Relaxed surfaces of Sr2Zr5N8 (C2/m)

Miller indices refer to the conventional cell with roughly a = 14.8 Å, b = 3.3 Å, c = 11.3 Å, beta = 128.5°. A slab's termination, or an adsorbate's site, needn't be the most stable one. Unless it was free, the lattice is the bulk crystal's, which may come from another functional.

A (20-1) slab (16 N, 4 Sr and 10 Zr atoms), relaxed in r2SCAN:
30
Lattice="3.3258 0 0 -1.6629 8.956 0 0 0 28.2987" pbc="T T F"
N 1.663 2.332 7.69
Zr 0 3.552 8.009
N 1.663 5.12 8.429
Sr 0 7.001 8.364
N 1.663 8.849 9.226
Zr 1.663 1.229 9.457
N 0 3.136 10.071
Zr 1.663 4.747 10.523
N 0 6.239 10.912
Zr 1.663 8.11 11.384
N 1.663 0.468 11.57
Sr 0 2.263 12.579
N 1.663 4.329 12.85
Zr 0 5.905 13.167
N 1.663 7.22 13.278
N 0 2.615 15.021
Zr 1.663 3.929 15.132
N 0 5.506 15.449
Sr 1.663 7.572 15.72
N 1.663 0.411 16.729
Zr 0 1.725 16.915
N 1.663 3.596 17.387
Zr 0 5.088 17.775
N 1.663 6.699 18.228
Zr 0 8.606 18.842
N 0 0.986 19.073
Sr 1.663 2.834 19.934
N 0 4.715 19.87
Zr 1.663 6.282 20.289
N 0 7.503 20.609

A (112) slab (40 N, 10 Sr and 25 Zr atoms), relaxed in r2SCAN:
75
Lattice="7.5237 0 0 -2.3608 11.9904 0 0 0 25.8755" pbc="T T F"
N 6.823 0.514 7.567
Sr 1.753 0.487 7.841
Sr 4.849 7.004 7.76
N 3.46 9.213 7.996
Zr 6.198 2.395 8.086
N 1.191 3.209 8.143
N 5.743 4.572 8.131
Zr 2.953 11.233 8.167
N 4.123 1.809 8.259
Zr 3.157 3.741 8.345
Zr 0.314 5.238 8.359
N 2.482 5.943 8.4
N -0.254 7.296 8.431
Zr 1.6 8.364 8.364
N 0.881 10.355 8.4
N 6.164 2.526 10.134
N 2.767 11.462 10.261
N 3.396 3.889 10.445
N 0.228 5.263 10.435
Sr 4.166 9.266 10.408
Zr 4.383 1.45 10.465
Zr 5.608 4.544 10.453
Zr 2.711 6.04 10.506
N 4.79 6.714 10.528
Zr 0.715 10.544 10.459
Zr -0.47 7.455 10.562
N 1.708 8.154 10.567
Sr 0.973 2.597 10.681
N 2.42 0.503 10.805
N -1.02 9.447 10.916
N 5.449 4.711 12.536
N 4.344 1.657 12.679
N 2.699 6.08 12.801
Sr 3.381 11.425 12.806
Zr 2.382 0.696 12.946
Zr 3.671 3.627 12.93
Zr 4.819 6.711 12.882
N -0.35 7.452 12.862
Zr 1.846 8.157 12.938
N 4.042 8.862 13.014
Zr -1.126 9.603 12.993
Sr 0.311 4.889 13.069
N 0.994 10.234 13.074
N 1.709 2.666 13.196
N -1.757 11.603 13.34
N 4.713 6.867 14.96
N 3.633 3.82 15.07
Sr 5.08 1.726 15.194
N 1.985 8.159 15.308
Zr 4.163 8.859 15.313
N -1.097 9.599 15.347
N 2.657 0.434 15.43
Zr 1.671 2.873 15.411
Zr 2.977 5.769 15.416
Zr 0.982 10.274 15.369
N 3.465 11.051 15.44
Zr -1.915 11.769 15.423
Sr -0.473 7.047 15.468
N 0.925 4.851 15.614
N -0.11 1.797 15.742
N 3.947 9.018 17.445
Zr 2.897 0.582 17.53
N 2.812 5.958 17.475
Zr 2.093 7.95 17.512
N 1.211 10.371 17.476
Zr 3.379 11.075 17.516
N 1.93 2.514 17.616
N 4.862 1.114 17.733
Zr 0.739 5.08 17.709
N -2.051 11.741 17.744
Zr -0.144 1.928 17.79
N 0.233 7.101 17.879
Sr 4.3 3.836 18.035
Sr -1.156 9.309 18.115
N 6.754 3.809 18.308

A (111) slab (32 N, 8 Sr and 20 Zr atoms), relaxed in r2SCAN:
60
Lattice="7.5237 0 0 -1.6257 10.122 0 0 0 26.4201" pbc="T T F"
N 6.686 1.334 7.462
Sr 1.613 1.292 7.632
N 1.494 9.427 7.79
Zr 4.902 0.405 7.918
N 4.089 2.233 8.557
Zr 6.38 3.045 8.564
N 1.026 3.705 8.737
Zr 3.333 4.164 9.135
N 5.378 4.926 9.075
Sr 4.82 7.382 9.274
Zr 0.482 5.645 9.509
N 2.459 6.244 9.676
Zr 1.389 8.822 9.682
N 3.432 9.748 9.842
N -0.337 7.544 10.022
N 6.206 2.576 10.567
Zr 4.381 1.48 10.736
N 2.42 0.422 10.764
Sr 1.024 2.515 11.116
N 3.461 3.726 11.16
Zr 5.627 4.449 11.388
N 0.258 5.153 11.516
Zr 2.71 5.963 11.814
N 4.792 6.531 11.945
Zr -0.432 7.262 12.099
Sr 4.131 9.049 12.342
N 1.718 7.829 12.469
Zr 2.401 0.061 12.826
N 4.35 1.089 12.848
N -1.029 9.076 12.985
N 5.457 4.088 13.435
N 1.703 1.954 13.572
Zr 3.652 2.982 13.594
N 2.709 5.336 13.952
Sr 0.297 4.116 14.078
Zr 4.86 5.902 14.321
N -0.364 6.633 14.475
Zr 1.718 7.201 14.606
N 4.17 8.011 14.905
Zr -1.199 8.715 15.032
Sr 5.03 0.527 15.304
N 0.967 9.438 15.26
Zr 1.672 1.563 15.684
N 3.633 2.62 15.656
N 7.371 0.466 15.853
N 4.765 5.621 16.398
N 0.996 3.416 16.578
Zr 3.038 4.342 16.738
N 1.969 6.92 16.744
Zr 3.946 7.519 16.911
Sr -0.393 5.782 17.146
N -0.95 8.239 17.345
Zr 1.095 9.001 17.286
N 3.402 9.46 17.683
N 1.964 0.809 17.863
Zr 5.571 10.119 17.856
Zr 1.151 2.637 18.502
N 2.933 3.737 18.63
Sr 4.44 1.751 18.788
N 6.891 1.708 18.958
